Relaxed structures from a DFT study of the gas-phase abstraction WOF4 + CH3 → WOF3 + CH3F

They can include metastable forms and fragments. Learned potentials proposed many of the starting structures.

The reactants' complex (1 C, 4 F, 3 H, 1 O and 1 W atoms, doublet), relaxed in ωB97X-D3(BJ):
10
pbc="F F F"
W 0.337 -0.554 -0.957
F 1.931 0.214 -0.388
F -1.48 -0.923 -0.853
F -0.13 1.122 -1.607
F 0.586 -1.829 0.371
O 0.796 -1.368 -2.339
C -0.488 0.797 1.378
H -0.919 -0.082 1.865
H -1.15 1.5 0.867
H 0.517 1.122 1.661
